Relaxed structures from a DFT study of As on O's site in HfO2 (P21/c)

They can include metastable forms and reference structures, such as a clean host or a free molecule. Learned potentials proposed many of the starting structures, and made any amorphous part.

A periodic cell (AsHf48O95, charge +1), relaxed in HSE06:
144
Lattice="-4.2489 10.3633 -5.2169 4.2489 10.3633 5.2169 11.0918 -5.1816 -5.2374" pbc="T T T"
Hf 7.408 5.292 -8.852
O 6.049 6.541 -7.906
O 6.583 3.81 -7.674
O 6.655 9.027 -7.736
O 8.46 6.13 -7.165
O 8.468 0.883 -7.05
O 8.497 11.228 -7.069
O 3.328 6.033 -7.019
Hf 5.092 10.142 -6.754
Hf 5.012 4.961 -6.692
Hf 7.289 2.363 -6.297
Hf 2.188 7.57 -6.318
Hf 7.296 7.563 -6.308
O -1.1 8.456 -6.151
O 9.029 -1.708 -6.048
O 3.877 3.457 -6.006
O 8.993 3.51 -6.039
O 3.917 8.636 -6.037
O 9.003 8.663 -6.008
O 5.737 1.253 -5.352
O 10.85 1.26 -5.366
O 10.845 6.438 -5.357
O 5.735 11.611 -5.351
O 0.864 11.683 -5.405
O 10.857 -3.88 -5.297
O 0.63 6.436 -5.323
O 5.734 6.427 -5.318
O 10.842 11.587 -5.346
O 6.193 3.913 -5.091
O 1.141 9.106 -5.116
O 6.215 9.094 -5.11
As -1.565 10.895 -4.834
O 8.068 6.857 -4.46
O 8.021 12.044 -4.458
O 8.061 1.716 -4.447
O 2.946 6.888 -4.429
O 3.016 12.097 -4.401
Hf 9.767 2.814 -4.154
Hf -0.439 7.964 -4.18
Hf 9.696 13.104 -4.154
Hf 9.734 -2.35 -4.142
Hf 4.639 2.785 -4.125
Hf 4.654 7.975 -4.136
Hf 9.761 7.987 -4.15
Hf -0.32 13.232 -4.139
Hf 4.692 13.181 -4.131
Hf 6.875 0.215 -3.725
Hf 12.004 0.208 -3.716
Hf 1.768 5.405 -3.713
Hf 6.866 5.387 -3.693
Hf 11.989 5.393 -3.711
Hf 1.81 10.6 -3.724
Hf 6.855 10.555 -3.699
Hf 11.968 10.581 -3.729
Hf 6.871 15.764 -3.714
O 8.596 -0.854 -3.433
O 3.446 4.27 -3.379
O 8.577 4.29 -3.408
O -1.709 9.532 -3.384
O 3.483 9.479 -3.414
O 8.571 9.463 -3.409
O 3.504 14.696 -3.424
O 8.607 14.688 -3.428
O 5.34 1.325 -2.765
O 10.435 1.33 -2.757
O 0.191 6.524 -2.745
O 5.292 6.5 -2.716
O 10.432 6.517 -2.742
O 0.238 11.721 -2.723
O 5.312 11.685 -2.718
O 10.408 11.681 -2.742
O 5.296 16.882 -2.729
O 5.824 -1.338 -2.523
O 10.899 3.848 -2.529
O 0.648 3.867 -2.522
O 5.772 3.85 -2.498
O 0.616 9.047 -2.517
O 5.784 9.015 -2.496
O 10.902 9.032 -2.522
O 0.703 14.228 -2.497
O 5.802 14.207 -2.507
O 7.661 0.886 -1.851
O 2.57 1.059 -1.865
O 2.489 6.051 -1.817
O 7.623 6.066 -1.818
O 12.733 6.055 -1.818
O 2.51 11.221 -1.808
O 7.626 11.245 -1.836
O 2.468 16.35 -1.775
Hf 4.264 -0.204 -1.54
Hf -0.927 5.005 -1.539
Hf 4.204 4.964 -1.52
Hf 9.353 4.985 -1.539
Hf 4.218 10.141 -1.522
Hf 9.325 10.14 -1.54
Hf -0.907 10.178 -1.508
Hf -0.892 15.31 -1.521
Hf 4.229 15.33 -1.535
Hf 1.223 2.472 -1.168
Hf 6.537 2.399 -1.139
Hf 11.535 2.362 -1.129
Hf 1.318 7.569 -1.101
Hf 6.439 7.555 -1.086
Hf 11.55 7.566 -1.106
Hf 1.338 12.733 -1.091
Hf 6.426 12.72 -1.094
Hf 1.341 17.91 -1.092
O 13.239 3.441 -0.838
O 8.214 3.492 -0.791
O 3.033 8.643 -0.801
O 8.148 8.653 -0.795
O 3.061 13.801 -0.824
O 2.987 3.462 -0.714
O 4.869 6.446 -0.115
O 9.984 6.45 -0.124
O 4.862 11.614 -0.104
O 0.257 3.914 0.105
O 10.512 3.933 0.092
O 5.39 3.964 0.095
O 0.238 9.11 0.105
O 5.348 9.111 0.121
O 10.472 9.108 0.087
O 0.242 14.271 0.106
O 5.351 14.289 0.104
O 0.134 19.415 0.131
O 2.08 6.88 0.784
O 7.179 6.928 0.816
O 12.287 6.915 0.788
O 2.065 12.079 0.799
O 7.184 12.057 0.765
O 2.044 17.316 0.827
Hf 3.788 7.981 1.083
Hf 8.901 8.004 1.086
Hf 3.768 13.175 1.056
Hf 6.038 5.418 1.529
Hf 6.005 10.585 1.521
O 2.587 4.196 1.83
O 2.617 9.488 1.821
O 7.729 9.523 1.809
O 2.61 14.699 1.782
O 4.443 6.525 2.493
O 4.429 11.714 2.511
O 4.938 9.056 2.754
Hf 3.333 10.127 3.706

A periodic cell (AsHf48O95, charge +1), relaxed in HSE06:
144
Lattice="-4.2489 10.3633 -5.2169 4.2489 10.3633 5.2169 11.0918 -5.1816 -5.2374" pbc="T T T"
Hf 7.545 5.182 -8.934
O 6.051 6.446 -7.912
O 6.611 3.801 -7.719
O 6.54 9.12 -7.699
O 8.497 6.012 -7.124
O 8.472 11.237 -7.057
O 8.47 0.85 -7.039
O 3.329 6.026 -7.012
Hf 5.043 4.965 -6.721
Hf 5.04 10.161 -6.742
Hf 7.298 2.349 -6.308
Hf 2.18 7.559 -6.315
Hf 7.251 7.638 -6.306
O 9.017 3.471 -6.075
O 9.073 -1.749 -6.023
O 3.885 3.448 -6.002
O -1.198 8.622 -6.044
O 3.895 8.635 -6.019
O 8.978 8.742 -5.976
O 10.939 -3.992 -5.354
O 10.851 1.237 -5.353
O 10.844 6.423 -5.388
O 10.839 11.584 -5.361
O 5.732 1.249 -5.344
O 0.62 6.445 -5.339
O 5.713 6.435 -5.318
O 5.713 11.613 -5.34
O 0.656 11.652 -5.341
O 6.214 3.921 -5.123
O 1.1 9.122 -5.122
O 6.201 9.095 -5.103
O 8.066 6.866 -4.493
O 8.017 12.037 -4.459
O 8.05 1.717 -4.441
O 2.917 6.903 -4.401
O 2.926 12.114 -4.424
Hf 9.761 2.813 -4.159
Hf -0.475 7.982 -4.159
Hf 9.761 7.992 -4.162
Hf 9.693 13.094 -4.166
Hf 9.788 -2.389 -4.107
Hf 4.643 2.797 -4.134
Hf 4.646 7.959 -4.129
Hf -0.135 13.219 -4.127
Hf 4.663 13.174 -4.141
Hf 6.865 0.204 -3.723
Hf 12.013 0.254 -3.722
Hf 1.753 5.397 -3.699
Hf 6.871 5.397 -3.717
Hf 11.978 5.397 -3.728
Hf 1.817 10.558 -3.712
Hf 6.853 10.556 -3.693
Hf 11.979 10.556 -3.726
Hf 6.879 15.755 -3.713
O -1.659 9.532 -3.487
O 8.555 -0.898 -3.438
O 3.456 4.29 -3.38
O 8.585 4.306 -3.435
O 3.51 9.494 -3.423
O 8.566 9.456 -3.394
O 8.581 14.638 -3.419
O 3.503 14.697 -3.433
As -2.396 12.611 -3.224
O 10.426 6.518 -2.751
O 5.294 1.327 -2.734
O 10.405 1.371 -2.743
O 0.189 6.508 -2.73
O 5.29 6.49 -2.712
O 0.304 11.682 -2.739
O 5.303 11.687 -2.727
O 10.412 11.673 -2.747
O 5.31 16.881 -2.74
O 5.787 -1.334 -2.511
O 0.675 3.836 -2.493
O 5.782 3.84 -2.526
O 10.903 3.866 -2.534
O 0.665 9.012 -2.525
O 5.793 9.008 -2.499
O 10.909 9.023 -2.521
O 0.747 14.225 -2.505
O 5.794 14.196 -2.506
O 7.598 0.877 -1.846
O 2.477 6.005 -1.769
O 7.626 6.069 -1.837
O 12.735 6.053 -1.839
O 2.53 11.205 -1.795
O 7.618 11.238 -1.821
O 2.525 16.415 -1.804
O 2.471 0.854 -1.713
Hf 9.343 4.982 -1.551
Hf -0.842 10.107 -1.55
Hf -0.896 15.349 -1.552
Hf 4.22 -0.208 -1.525
Hf -0.907 4.971 -1.524
Hf 4.208 4.956 -1.517
Hf 4.238 10.142 -1.517
Hf 9.329 10.133 -1.541
Hf 4.24 15.328 -1.535
Hf 1.296 2.41 -1.141
Hf 6.482 2.393 -1.143
Hf 11.512 2.372 -1.126
Hf 1.334 7.552 -1.094
Hf 6.442 7.556 -1.095
Hf 11.574 7.555 -1.101
Hf 1.358 12.724 -1.081
Hf 6.434 12.727 -1.084
Hf 1.329 17.908 -1.095
O 13.235 3.445 -0.839
O 8.194 3.452 -0.838
O 3.062 8.617 -0.837
O 8.152 8.655 -0.795
O 3.067 13.813 -0.819
O 3.076 3.356 -0.725
O 10.002 6.445 -0.133
O 4.866 6.463 -0.111
O 4.873 11.617 -0.108
O 5.479 4.018 0.045
O 0.301 3.89 0.138
O 10.475 3.925 0.092
O 0.237 9.103 0.083
O 5.36 9.117 0.116
O 10.478 9.1 0.086
O 0.251 14.261 0.094
O 5.356 14.295 0.115
O 0.178 19.375 0.082
O 7.2 6.929 0.792
O 12.325 6.877 0.781
O 2.019 6.995 0.817
O 2.065 12.088 0.799
O 7.168 12.079 0.827
O 2.052 17.266 0.804
Hf 3.79 7.99 1.073
Hf 8.917 8.002 1.077
Hf 3.786 13.166 1.07
Hf 6.055 5.456 1.521
Hf 6.002 10.568 1.536
O 2.77 4.538 1.66
O 2.623 9.519 1.779
O 7.728 9.508 1.816
O 2.622 14.676 1.801
O 4.475 6.55 2.503
O 4.443 11.711 2.492
O 4.918 9.04 2.721
Hf 3.331 10.122 3.67

A periodic cell (AsHf48O95, charge -1), relaxed in HSE06:
144
Lattice="-4.2489 10.3633 -5.2169 4.2489 10.3633 5.2169 11.0918 -5.1816 -5.2374" pbc="T T T"
Hf 7.554 5.167 -8.839
O 6.01 6.424 -7.913
O 6.549 3.734 -7.685
O 6.595 9.063 -7.724
O 8.427 0.815 -7.021
O 3.309 6.004 -6.994
O 8.468 11.189 -7.028
Hf 5.084 10.123 -6.763
Hf 5.048 4.962 -6.706
O 8.243 5.698 -6.717
Hf 7.355 7.515 -6.4
Hf 7.301 2.337 -6.287
Hf 2.183 7.557 -6.305
O 9.038 -1.758 -6.061
O 9.083 3.32 -6.076
O 9.057 8.636 -6.081
O 3.894 3.427 -6.01
O 3.9 8.627 -6.034
O -1.205 8.656 -6.008
O 10.809 -3.993 -5.387
O 10.865 1.291 -5.358
O 10.831 6.448 -5.364
O 5.718 11.611 -5.353
O 10.847 11.598 -5.352
O 5.731 1.235 -5.332
O 0.62 6.446 -5.329
O 5.715 6.433 -5.322
O 0.651 11.658 -5.326
O 6.211 3.909 -5.105
O 1.099 9.129 -5.109
O 6.219 9.095 -5.134
O 8.036 1.723 -4.394
O 2.921 6.923 -4.401
O 8.019 6.976 -4.405
O 2.929 12.118 -4.413
O 8.005 12.057 -4.447
Hf 9.851 -2.414 -4.159
Hf 9.785 2.781 -4.159
Hf 4.672 7.972 -4.156
Hf 9.76 7.992 -4.164
Hf 9.696 13.1 -4.154
Hf 4.652 2.801 -4.125
Hf -0.469 7.999 -4.126
Hf 4.665 13.174 -4.147
Hf -0.21 13.256 -4.119
Hf 6.888 0.185 -3.699
Hf 12.062 0.201 -3.74
Hf 1.76 5.402 -3.693
Hf 6.895 5.409 -3.742
Hf 11.974 5.402 -3.727
Hf 6.852 10.548 -3.718
Hf 1.787 10.574 -3.685
Hf 11.977 10.557 -3.722
As -2.513 12.572 -3.7
Hf 6.884 15.762 -3.713
O 8.617 4.336 -3.474
O 8.585 -0.902 -3.445
O 3.49 4.337 -3.427
O -1.696 9.474 -3.394
O 3.505 9.502 -3.428
O 8.596 9.51 -3.442
O 8.571 14.645 -3.426
O 3.51 14.709 -3.439
O 10.443 1.325 -2.754
O 10.411 6.515 -2.751
O 10.398 11.65 -2.75
O 5.305 1.328 -2.721
O 0.187 6.524 -2.726
O 5.314 6.514 -2.725
O 0.276 11.71 -2.709
O 5.306 11.689 -2.738
O 5.307 16.889 -2.736
O 5.783 -1.332 -2.499
O 5.799 3.843 -2.527
O 10.905 3.841 -2.531
O 0.686 3.86 -2.512
O 0.655 9.036 -2.515
O 5.802 9.018 -2.51
O 10.896 9.01 -2.521
O 0.772 14.231 -2.492
O 5.791 14.193 -2.508
O 7.611 0.852 -1.818
O 2.488 6.04 -1.78
O 7.616 6.04 -1.82
O 12.697 6.02 -1.827
O 2.536 11.219 -1.79
O 7.607 11.221 -1.817
O 2.537 16.431 -1.796
O 2.487 0.873 -1.746
Hf 9.346 4.976 -1.557
Hf -0.872 15.355 -1.55
Hf 4.219 -0.194 -1.516
Hf -0.907 4.987 -1.535
Hf 4.236 4.984 -1.536
Hf -0.966 10.145 -1.509
Hf 4.239 10.144 -1.527
Hf 9.333 10.142 -1.547
Hf 4.239 15.328 -1.531
Hf 1.342 2.428 -1.083
Hf 6.476 2.385 -1.127
Hf 11.526 2.357 -1.131
Hf 1.317 7.583 -1.094
Hf 6.448 7.556 -1.103
Hf 11.572 7.554 -1.093
Hf 1.347 12.727 -1.078
Hf 6.438 12.726 -1.089
Hf 1.333 17.929 -1.075
O 8.202 3.437 -0.852
O 3.138 3.413 -0.833
O 13.252 3.422 -0.847
O 3.062 8.635 -0.828
O 8.162 8.642 -0.817
O 3.073 13.813 -0.82
O 9.985 6.435 -0.128
O 4.871 6.478 -0.112
O 4.876 11.621 -0.114
O 0.172 4.048 0.019
O 5.487 4.023 0.047
O 10.48 3.924 0.088
O 0.224 9.141 0.09
O 5.366 9.122 0.112
O 10.471 9.097 0.096
O 0.262 14.279 0.101
O 5.366 14.297 0.108
O 0.187 19.389 0.113
O 7.198 6.932 0.79
O 12.309 6.895 0.795
O 2.015 7.01 0.83
O 2.064 12.094 0.808
O 7.171 12.086 0.826
O 2.06 17.265 0.819
Hf 3.789 8.003 1.079
Hf 8.915 8.002 1.079
Hf 3.798 13.172 1.084
Hf 6.045 5.455 1.525
Hf 5.996 10.585 1.543
O 2.912 4.668 1.668
O 2.624 9.529 1.771
O 7.726 9.504 1.819
O 2.621 14.68 1.786
O 4.509 6.592 2.525
O 4.434 11.712 2.489
O 4.925 9.061 2.732
Hf 3.332 10.136 3.685
